Relaxed surfaces of Dy2O3 (R-3m)

Miller indices refer to the conventional cell with roughly a = 3.6 Å, c = 35.3 Å. A slab's termination, or an adsorbate's site, needn't be the most stable one. Unless it was free, the lattice is the bulk crystal's, which may come from another functional.

A (0001) slab (4 Dy and 6 O atoms), relaxed in r2SCAN with the first 4 atoms held:
10
Lattice="3.5754 0 0 -1.7877 3.0964 0 0 0 25.7879" pbc="T T F"
Dy 0 0 11.28
O 0 2.064 11.938
O 0 0 13.829
Dy 1.788 1.032 14.484
O 0 0 7.634
Dy 0 2.064 8.322
O 1.788 1.032 9.804
O 0 2.064 15.972
Dy 0 0 17.456
O 1.788 1.032 18.145
